Relaxed surfaces of Mg2AgGaTe4 (Pmn21)

Miller indices refer to the conventional cell with roughly a = 9.0 Å, b = 7.8 Å, c = 7.3 Å. A slab's termination, or an adsorbate's site, needn't be the most stable one. Unless it was free, the lattice is the bulk crystal's, which may come from another functional.

A (010) slab (4 Ag, 4 Ga, 8 Mg and 16 Te atoms), relaxed in r2SCAN+rVV10:
32
Lattice="7.3602 0 0 0 9.0071 0 0 0 27.507" pbc="T T F"
Te 4.265 0 6.887
Te 4.726 4.504 7.356
Ag 6.719 0 7.986
Ga 7.104 4.504 8.163
Mg 3.842 2.097 8.526
Mg 3.842 6.91 8.526
Te 0.937 2.27 8.568
Te 0.937 6.737 8.568
Te 4.643 2.177 11.222
Te 4.643 6.83 11.222
Mg 0.077 2.238 11.258
Mg 0.077 6.769 11.258
Te 1.17 0 12.428
Ga 3.801 0 12.412
Ag 3.746 4.504 12.52
Te 0.966 4.504 12.609
Te 4.646 0 14.898
Ag 0.066 0 14.987
Ga 0.121 4.504 15.096
Te 4.85 4.504 15.079
Mg 3.757 2.265 16.249
Mg 3.757 6.742 16.249
Te 0.963 2.326 16.285
Te 0.963 6.681 16.285
Te 4.617 2.234 18.939
Te 4.617 6.773 18.939
Mg 0.162 2.406 18.981
Mg 0.162 6.601 18.981
Ga 3.424 0 19.344
Ag 3.039 4.504 19.522
Te 1.046 0 20.151
Te 0.585 4.504 20.62

A (100) slab (4 Ag, 4 Ga, 8 Mg and 16 Te atoms), relaxed in r2SCAN+rVV10 with the first 16 atoms held:
32
Lattice="7.3602 0 0 0 7.6815 0 0 0 30.2394" pbc="T T F"
Te 4.565 1.128 11.704
Ag 7.354 1.214 11.704
Te 1.059 6.318 11.704
Ga 3.685 6.341 11.704
Mg 3.665 2.518 13.933
Te 4.556 5.161 13.878
Te 0.876 2.52 14.032
Mg 7.346 5.163 13.977
Ga 0.005 1.34 16.207
Te 4.739 1.364 16.207
Ag 3.674 6.468 16.207
Te 0.885 6.554 16.207
Te 0.876 2.52 18.382
Mg 7.346 5.163 18.437
Mg 3.665 2.518 18.481
Te 4.556 5.161 18.536
Te 4.715 1.548 6.984
Te 0.811 6.55 7.049
Ga 7.033 0.985 7.821
Ag 3.387 7.007 7.873
Mg 3.721 2.457 9.391
Te 0.905 2.587 9.421
Mg 0.006 5.244 9.357
Te 4.561 5.147 9.551
Te 4.575 1.118 20.721
Ga 3.649 6.319 20.72
Te 1.001 6.366 20.726
Ag 0.085 1.431 20.865
Mg 7.109 4.471 22.322
Mg 3.189 2.774 22.455
Te 4.497 5.178 22.91
Te 0.751 2.249 23.416

A (210) slab (6 Ag, 6 Ga, 12 Mg and 24 Te atoms), relaxed in r2SCAN+rVV10:
48
Lattice="7.3602 0 0 0 17.8086 0 0 0 23.6387" pbc="T T F"
Te 0.769 14.615 6.809
Te 1.067 10.07 6.983
Te 0.736 1.365 7.141
Te 0.759 5.544 7.269
Mg 3.183 14.44 7.878
Ga 3.338 10.111 7.992
Ag 3.226 1.042 8.098
Mg 3.334 5.622 8.07
Ag 0.319 12.427 8.41
Mg 0.204 16.764 8.415
Mg 0.163 7.957 8.537
Te 4.683 7.975 8.502
Te 4.731 12.197 8.523
Ga 0.065 3.371 8.607
Te 4.736 3.352 8.596
Te 4.691 16.622 8.746
Te 0.925 3.38 11.109
Te 1.008 12.184 11.12
Te 1.164 16.653 11.08
Mg 3.726 3.238 11.183
Ag 3.787 7.859 11.2
Te 0.988 7.96 11.192
Mg 3.821 12.235 11.209
Ga 3.79 16.619 11.2
Te 4.669 0.944 12.446
Ag 0.107 1.046 12.439
Ga 0.11 10.094 12.438
Mg 0.141 14.478 12.429
Te 4.605 5.525 12.529
Mg 0.045 5.667 12.456
Te 4.688 14.529 12.519
Te 4.844 10.06 12.559
Te 1.01 10.091 14.893
Ga 3.745 5.533 15.031
Te 1.056 5.552 15.043
Te 1.003 0.929 15.137
Mg 3.844 0.948 15.102
Te 1.051 14.516 15.116
Mg 3.884 9.949 15.224
Ag 3.999 14.286 15.229
Ag 6.906 7.862 15.54
Mg 7.014 3.282 15.569
Ga 7.019 16.601 15.647
Mg 6.863 12.273 15.761
Te 4.439 3.36 16.37
Te 4.417 7.54 16.498
Te 4.747 16.643 16.656
Te 4.449 12.098 16.829

A (120) slab (6 Ag, 6 Ga, 12 Mg and 24 Te atoms), relaxed in r2SCAN+rVV10 with the first 16 atoms held:
48
Lattice="7.3602 0 0 0 19.5836 0 0 0 24.2997" pbc="T T F"
Ga 0.005 12.954 10.733
Te 4.739 12.963 10.754
Mg 3.665 15.507 10.925
Te 0.876 15.417 10.965
Te 4.556 1.012 11.628
Mg 7.346 1.104 11.591
Ag 3.674 3.667 11.917
Te 0.885 3.7 11.996
Te 4.565 8.728 12.304
Ag 7.354 8.761 12.383
Mg 3.665 11.324 12.708
Te 0.876 11.416 12.671
Te 4.556 16.595 13.334
Mg 7.346 16.504 13.375
Te 1.059 19.049 13.545
Ga 3.685 19.058 13.567
Te 4.674 1.456 7.158
Te 0.797 4.053 7.428
Te 4.493 9.119 7.886
Ga 7.059 1.814 7.976
Mg 3.354 3.548 8.317
Te 0.809 12.186 8.386
Te 4.23 16.725 8.533
Mg 6.97 9.815 8.79
Ag 3.351 11.38 8.959
Mg 3.85 19.269 9.237
Te 0.896 19.511 9.171
Ag 6.701 17.167 9.471
Mg 7.346 5.232 9.866
Te 4.576 5.368 9.901
Te 1.039 7.763 9.963
Ga 3.667 7.876 9.965
Ga 7.347 4.552 14.335
Te 4.719 4.665 14.336
Te 0.895 7.06 14.398
Mg 3.666 7.196 14.434
Ag 3.021 14.845 14.828
Te 4.576 12.5 15.128
Mg 0.17 12.742 15.063
Ag 7.031 1.048 15.341
Mg 3.29 2.612 15.509
Te 0.55 15.286 15.766
Te 4.489 0.242 15.914
Mg 7.034 8.88 15.982
Ga 3.378 10.614 16.324
Te 0.813 3.309 16.414
Te 4.477 8.375 16.871
Te 0.994 10.972 17.141

A (100) slab (8 Ag, 8 Ga, 16 Mg and 32 Te atoms), relaxed in r2SCAN+rVV10:
64
Lattice="7.3602 0 0 0 15.3629 0 0 0 32.5682" pbc="T T F"
Te 0.762 9.821 6.882
Te 4.509 12.722 7.368
Mg 3.167 10.376 7.894
Mg 7.113 12.049 7.953
Te 4.418 1.16 9.202
Te 1.089 6.187 9.318
Ag 0.307 8.922 9.459
Te 1.054 13.983 9.45
Ga 3.742 14.046 9.499
Te 4.703 8.771 9.604
Ag 6.923 0.868 10.161
Ga 3.378 6.648 10.208
Mg 3.72 2.325 11.577
Te 4.63 5.027 11.746
Mg 0.084 5.208 11.688
Te 4.612 12.892 11.72
Mg 3.769 10.255 11.825
Mg 0.055 12.91 11.808
Te 0.926 2.523 11.886
Te 0.954 10.234 11.852
Te 4.785 1.407 13.992
Ag 3.742 6.422 14.039
Te 0.954 6.543 13.98
Ga 0.086 9.017 14.015
Ag 3.728 14.195 14.043
Ga 0.05 1.361 14.062
Te 4.814 9.004 14.056
Te 0.94 14.256 14.069
Te 0.924 2.533 16.235
Mg 0.063 5.182 16.24
Te 0.952 10.204 16.187
Mg 3.712 2.519 16.284
Mg 3.743 10.181 16.329
Mg 0.032 12.844 16.284
Te 4.604 12.83 16.333
Te 4.632 5.159 16.381
Te 4.62 1.106 18.499
Ag 0.048 1.168 18.525
Te 1.134 6.359 18.513
Ag 0.062 8.941 18.529
Ga 3.73 14.002 18.506
Ga 3.766 6.346 18.553
Te 4.634 8.82 18.588
Te 1.104 13.956 18.576
Mg 0.089 5.108 20.743
Te 4.634 5.129 20.717
Te 4.606 12.84 20.682
Te 0.932 2.471 20.848
Mg 3.735 2.453 20.76
Te 0.95 10.336 20.822
Mg 3.764 10.155 20.881
Mg 0.04 13.038 20.991
Ga 7.058 8.715 22.361
Ag 3.243 14.495 22.407
Te 1.023 6.592 22.964
Ga 0.062 1.317 23.069
Te 4.734 1.38 23.118
Ag 3.987 6.441 23.109
Te 4.769 9.176 23.25
Te 0.738 14.203 23.367
Mg 3.433 3.314 24.616
Mg 6.847 4.987 24.674
Te 0.829 2.641 25.2
Te 4.442 5.542 25.686
